Relaxed surfaces of PtHf7V8W4O48 (P1)

Miller indices refer to the conventional cell with roughly a = 9.6 Å, b = 13.0 Å, c = 9.4 Å, alpha = 90.0°, beta = 90.1°, gamma = 90.0°. A slab's termination, or an adsorbate's site, needn't be the most stable one. Unless it was free, the lattice is the bulk crystal's, which may come from another functional.

A (010) slab (7 Hf, 48 O, 1 Pt, 8 V and 4 W atoms), relaxed in r2SCAN with the first 36 atoms held:
68
Lattice="9.3859 0 0 -0.0225 9.4582 0 0 0 28.0634" pbc="T T F"
V 0.192 7.149 9.506
V 9.116 2.402 9.585
O 3.119 4.016 9.817
O 6.201 8.738 9.804
O 8.086 3.523 10.306
O 1.055 8.363 10.298
O 8.581 6.343 10.602
O 0.743 1.702 10.739
Hf 2.265 0.351 11.15
Hf 7.03 5.076 11.132
V 5.548 8.351 11.341
O 3.866 8.558 11.286
V 3.701 3.62 11.382
O 5.367 3.911 11.402
O 3.418 1.974 11.674
O 5.923 6.733 11.665
O 6.219 9.38 12.538
O 2.906 4.575 12.566
O 7.744 4.657 12.941
O 1.621 9.349 12.989
O 7.985 2.039 13.912
O 1.232 6.726 13.908
O 8.583 8.622 14.136
V 8.317 3.675 14.228
V 0.873 8.365 14.168
Hf 6.927 0.316 14.373
O 0.615 3.889 14.379
Hf 2.316 5.047 14.421
O 3.891 6.326 14.881
O 5.393 1.586 14.958
O 5.9 8.199 15.232
O 3.512 3.585 15.256
O 7.508 4.15 15.652
O 1.472 8.826 15.703
V 4.894 7.076 16.016
V 4.464 2.452 16.072
O 2.915 0.075 6.407
O 6.443 4.829 6.394
O 3.17 2.834 7.12
O 6.091 7.58 7.113
O 3.861 5.575 7.4
O 5.462 0.885 7.458
W 3.65 1.129 7.527
W 5.66 5.858 7.505
Hf 2.306 4.436 8.142
Hf 6.999 9.162 8.125
O 8.584 7.896 8.325
O 0.697 3.228 8.431
O 8.18 1.232 8.714
O 1.247 6.051 8.681
O 6.234 5.448 9.146
O 3.031 0.73 9.153
O 7.768 0.706 16.351
O 1.629 5.425 16.425
O 3.457 1.355 16.958
O 5.78 5.949 16.955
O 3.894 7.951 17.112
O 5.505 3.212 17.229
Pt 6.974 4.494 17.408
Hf 2.314 9.186 17.386
O 8.423 5.81 17.765
W 8.393 1.267 17.918
W 0.853 5.908 17.954
O 0.777 0.876 18.092
O 8.158 3.069 18.094
O 1.385 7.597 18.372
O 7.526 0.469 19.15
O 1.384 4.84 19.171

A (010) slab (7 Hf, 48 O, 1 Pt, 8 V and 4 W atoms), relaxed in r2SCAN with the first 20 atoms held:
68
Lattice="9.3859 0 0 -0.0225 9.4582 0 0 0 28.0634" pbc="T T F"
O 7.526 0.469 6.414
O 1.384 4.84 6.393
O 1.385 7.597 7.192
O 0.777 0.876 7.472
O 8.158 3.069 7.47
W 8.393 1.267 7.646
W 0.853 5.908 7.61
O 8.423 5.81 7.799
Pt 6.974 4.494 8.156
Hf 2.314 9.186 8.178
O 5.505 3.212 8.335
O 3.894 7.951 8.452
O 3.457 1.355 8.607
O 5.78 5.949 8.61
O 1.629 5.425 9.14
O 7.768 0.706 9.213
V 4.464 2.452 9.492
V 4.894 7.076 9.548
O 7.508 4.15 9.912
O 1.472 8.826 9.861
O 3.494 3.564 10.307
O 5.937 8.167 10.324
O 5.4 1.592 10.611
O 3.909 6.32 10.702
Hf 6.949 0.314 11.119
Hf 2.321 5.06 11.092
O 0.62 3.866 11.222
V 8.334 3.657 11.371
V 0.883 8.367 11.454
O 8.602 8.609 11.472
O 7.997 2.034 11.697
O 1.251 6.735 11.705
O 7.782 4.613 12.669
O 1.585 9.325 12.666
O 2.949 4.496 12.933
O 6.166 9.313 12.935
O 6.01 6.686 13.912
O 3.327 1.917 13.952
V 3.714 3.553 14.118
O 5.382 3.8 14.107
V 5.538 8.292 14.134
O 3.862 8.456 14.217
Hf 7.047 4.974 14.528
Hf 2.249 0.238 14.569
O 0.675 1.461 15.123
O 8.617 6.16 15.158
O 8.05 3.361 15.311
O 1.171 8.114 15.318
O 3.115 4.096 15.666
O 6.191 8.837 15.66
V 9.064 2.329 16.194
V 0.208 7.05 16.222
O 6.187 5.307 16.449
O 3.07 0.559 16.496
O 8.104 1.266 17.147
O 1.222 6.013 17.148
O 0.685 3.23 17.241
O 8.577 7.929 17.277
Hf 2.351 4.377 17.399
Hf 6.927 9.109 17.404
W 3.639 1.041 18.124
W 5.653 5.769 18.094
O 5.435 0.781 18.226
O 3.864 5.489 18.239
O 3.201 2.775 18.413
O 6.058 7.509 18.4
O 6.471 4.793 19.226
O 2.862 0.065 19.283

A (010) slab with H2O added as an adsorbate (2 H, 7 Hf, 49 O, 1 Pt, 8 V and 4 W atoms), relaxed in r2SCAN with the first 20 atoms held:
71
Lattice="9.3859 0 0 -0.0225 9.4582 0 0 0 28.0634" pbc="T T F"
O 7.526 0.469 6.414
O 1.384 4.84 6.393
O 1.385 7.597 7.192
O 0.777 0.876 7.472
O 8.158 3.069 7.47
W 8.393 1.267 7.646
W 0.853 5.908 7.61
O 8.423 5.81 7.799
Pt 6.974 4.494 8.156
Hf 2.314 9.186 8.178
O 5.505 3.212 8.335
O 3.894 7.951 8.452
O 3.457 1.355 8.607
O 5.78 5.949 8.61
O 1.629 5.425 9.14
O 7.768 0.706 9.213
V 4.464 2.452 9.492
V 4.894 7.076 9.548
O 7.508 4.15 9.912
O 1.472 8.826 9.861
O 3.501 3.561 10.326
O 5.941 8.164 10.322
O 5.405 1.589 10.601
O 3.912 6.317 10.705
Hf 6.953 0.314 11.112
Hf 2.327 5.056 11.109
O 0.623 3.861 11.214
V 8.339 3.654 11.363
V 0.884 8.367 11.451
O 8.601 8.611 11.482
O 7.999 2.033 11.695
O 1.251 6.737 11.702
O 1.602 9.336 12.645
O 7.78 4.621 12.653
O 6.137 9.335 12.918
O 2.886 4.525 12.984
O 6.011 6.71 13.896
O 3.298 1.957 14.017
O 5.338 3.855 14.121
V 5.52 8.311 14.117
V 3.667 3.604 14.189
O 3.844 8.467 14.213
Hf 7.028 4.982 14.495
Hf 2.235 0.26 14.55
O 0.607 1.437 15.045
O 8.634 6.128 15.136
O 7.979 3.338 15.279
O 1.133 8.131 15.284
O 6.181 8.877 15.632
O 3.123 4.122 15.751
V 9.037 2.325 16.131
V 0.199 7.054 16.189
O 6.217 5.371 16.438
O 3.008 0.53 16.512
O 0.689 3.246 17.11
O 1.243 6.061 17.136
O 8.12 1.275 17.16
O 8.538 7.909 17.246
Hf 6.923 9.136 17.369
Hf 2.319 4.418 17.523
W 3.613 1.01 18.124
W 5.726 5.794 18.097
O 5.418 0.806 18.19
O 3.966 5.413 18.3
O 6.029 7.554 18.392
O 3.135 2.72 18.462
O 6.676 4.883 19.197
O 2.891 0.01 19.305
H 0.315 4.83 19.497
O 1.245 4.57 19.563
H 1.267 3.747 20.065

A (010) slab with H2O added as an adsorbate (2 H, 7 Hf, 49 O, 1 Pt, 8 V and 4 W atoms), relaxed in r2SCAN with the first 20 atoms held:
71
Lattice="9.3859 0 0 -0.0225 9.4582 0 0 0 28.0634" pbc="T T F"
O 7.526 0.469 6.414
O 1.384 4.84 6.393
O 1.385 7.597 7.192
O 0.777 0.876 7.472
O 8.158 3.069 7.47
W 8.393 1.267 7.646
W 0.853 5.908 7.61
O 8.423 5.81 7.799
Pt 6.974 4.494 8.156
Hf 2.314 9.186 8.178
O 5.505 3.212 8.335
O 3.894 7.951 8.452
O 3.457 1.355 8.607
O 5.78 5.949 8.61
O 1.629 5.425 9.14
O 7.768 0.706 9.213
V 4.464 2.452 9.492
V 4.894 7.076 9.548
O 7.508 4.15 9.912
O 1.472 8.826 9.861
O 3.493 3.562 10.307
O 5.925 8.169 10.344
O 5.397 1.59 10.615
O 3.905 6.317 10.694
Hf 6.942 0.314 11.136
Hf 2.319 5.058 11.086
O 0.627 3.855 11.215
V 8.339 3.658 11.364
V 0.878 8.358 11.446
O 8.599 8.603 11.461
O 7.993 2.04 11.7
O 1.241 6.726 11.699
O 7.788 4.643 12.642
O 1.587 9.315 12.656
O 2.96 4.507 12.927
O 6.238 9.35 12.992
O 3.341 1.92 13.911
O 6.013 6.71 13.913
V 3.733 3.551 14.093
O 5.401 3.805 14.084
V 5.584 8.326 14.189
O 3.903 8.503 14.227
Hf 2.271 0.239 14.539
Hf 7.049 5.011 14.492
O 0.67 1.434 15.081
O 8.586 6.243 15.142
O 8.155 3.446 15.239
O 1.237 8.096 15.323
O 3.121 4.071 15.646
O 6.197 8.79 15.742
V 9.066 2.335 16.128
V 0.22 7.071 16.208
O 6.19 5.239 16.43
O 3.067 0.62 16.48
O 7.989 1.33 17.001
O 1.179 5.968 17.129
O 0.704 3.15 17.247
O 8.645 7.989 17.283
Hf 2.333 4.356 17.364
Hf 6.956 9.117 17.524
W 3.588 1.046 18.13
W 5.645 5.702 18.068
O 3.845 5.484 18.198
O 5.366 0.712 18.303
O 3.22 2.792 18.427
O 6.094 7.42 18.39
O 2.687 0.108 19.245
O 6.424 4.692 19.206
O 8.024 0.078 19.552
H 8.908 9.198 19.554
H 8.083 1.015 19.777

A (010) slab with NH3 added as an adsorbate (3 H, 7 Hf, 1 N, 48 O, 1 Pt, 8 V and 4 W atoms), relaxed in r2SCAN with the first 20 atoms held:
72
Lattice="9.3859 0 0 -0.0225 9.4582 0 0 0 28.0634" pbc="T T F"
O 7.526 0.469 6.414
O 1.384 4.84 6.393
O 1.385 7.597 7.192
O 0.777 0.876 7.472
O 8.158 3.069 7.47
W 8.393 1.267 7.646
W 0.853 5.908 7.61
O 8.423 5.81 7.799
Pt 6.974 4.494 8.156
Hf 2.314 9.186 8.178
O 5.505 3.212 8.335
O 3.894 7.951 8.452
O 3.457 1.355 8.607
O 5.78 5.949 8.61
O 1.629 5.425 9.14
O 7.768 0.706 9.213
V 4.464 2.452 9.492
V 4.894 7.076 9.548
O 7.508 4.15 9.912
O 1.472 8.826 9.861
O 3.5 3.561 10.325
O 5.94 8.164 10.324
O 5.404 1.589 10.603
O 3.913 6.317 10.704
Hf 6.952 0.313 11.112
Hf 2.328 5.058 11.111
O 0.625 3.862 11.214
V 8.341 3.652 11.362
V 0.882 8.37 11.45
O 8.598 8.607 11.476
O 8.003 2.03 11.694
O 1.256 6.742 11.705
O 1.592 9.352 12.64
O 7.781 4.614 12.656
O 6.146 9.328 12.925
O 2.897 4.533 12.981
O 5.989 6.695 13.879
O 3.315 1.948 13.975
O 5.351 3.844 14.122
V 5.516 8.298 14.111
V 3.676 3.596 14.176
O 3.84 8.466 14.204
Hf 2.245 0.278 14.534
Hf 7.024 4.984 14.49
O 0.659 1.498 15.089
O 8.606 6.167 15.116
O 1.098 8.175 15.25
O 8.012 3.369 15.302
O 6.179 8.835 15.638
O 3.122 4.08 15.737
V 9.049 2.348 16.165
V 0.198 7.073 16.156
O 6.206 5.356 16.441
O 3.039 0.518 16.497
O 1.282 6.07 17.038
O 8.11 1.266 17.134
O 0.658 3.257 17.212
O 8.567 7.907 17.265
Hf 6.936 9.111 17.365
Hf 2.309 4.412 17.52
W 3.635 1.002 18.111
W 5.706 5.782 18.097
O 5.436 0.776 18.199
O 3.934 5.451 18.301
O 3.187 2.722 18.427
O 6.055 7.531 18.406
O 6.612 4.842 19.209
O 2.887 0.016 19.293
H 0.324 4.686 19.575
N 1.335 4.787 19.636
H 1.524 5.731 19.961
H 1.663 4.146 20.351

A (010) slab with NH3 added as an adsorbate (3 H, 7 Hf, 1 N, 48 O, 1 Pt, 8 V and 4 W atoms), relaxed in r2SCAN with the first 20 atoms held:
72
Lattice="9.3859 0 0 -0.0225 9.4582 0 0 0 28.0634" pbc="T T F"
O 2.915 0.075 6.407
O 6.443 4.829 6.393
O 3.17 2.834 7.119
O 6.091 7.58 7.112
O 3.861 5.575 7.4
O 5.462 0.885 7.457
W 3.65 1.129 7.526
W 5.66 5.858 7.505
Hf 2.306 4.436 8.141
Hf 6.999 9.162 8.124
O 8.584 7.896 8.324
O 0.697 3.228 8.43
O 8.18 1.232 8.713
O 1.247 6.051 8.68
O 6.234 5.448 9.145
O 3.031 0.73 9.152
V 0.192 7.149 9.505
V 9.116 2.402 9.584
O 3.119 4.016 9.816
O 6.201 8.738 9.803
O 8.054 3.49 10.307
O 1.124 8.314 10.298
O 8.587 6.341 10.61
O 0.737 1.671 10.737
Hf 2.287 0.354 11.083
Hf 7.024 5.084 11.087
V 3.692 3.627 11.439
V 5.576 8.362 11.407
O 3.906 8.573 11.352
O 5.349 3.916 11.461
O 3.402 1.991 11.726
O 5.947 6.755 11.731
O 2.926 4.558 12.646
O 6.23 9.371 12.617
O 7.822 4.639 12.86
O 1.601 9.261 12.923
O 7.882 2.05 14.014
O 1.316 6.705 14.048
V 0.869 8.337 14.13
O 8.586 8.559 14.094
V 8.315 3.711 14.204
O 0.638 3.848 14.413
Hf 6.966 0.318 14.481
Hf 2.316 4.94 14.558
O 3.965 6.239 14.992
O 5.3 1.337 15.159
O 3.553 3.468 15.331
O 5.998 8.024 15.258
O 7.509 4.365 15.507
O 1.438 8.994 15.655
V 4.881 7.104 16.078
V 4.472 2.361 16.233
O 7.762 0.527 16.453
O 1.742 5.312 16.569
O 3.895 8.059 17.054
O 3.403 1.396 17.214
O 5.612 3.131 17.251
O 5.672 5.966 17.331
Hf 2.219 9.233 17.373
Pt 7.028 4.488 17.49
O 8.375 3.095 17.779
O 8.467 5.849 17.752
W 8.372 1.291 17.945
W 0.876 5.885 18.022
O 0.705 0.795 18.256
H 5.467 6.006 18.298
O 1.447 7.579 18.366
O 7.371 0.815 19.245
O 1.297 4.876 19.333
N 6.441 4.722 19.378
H 6.062 3.828 19.687
H 7.27 4.89 19.945
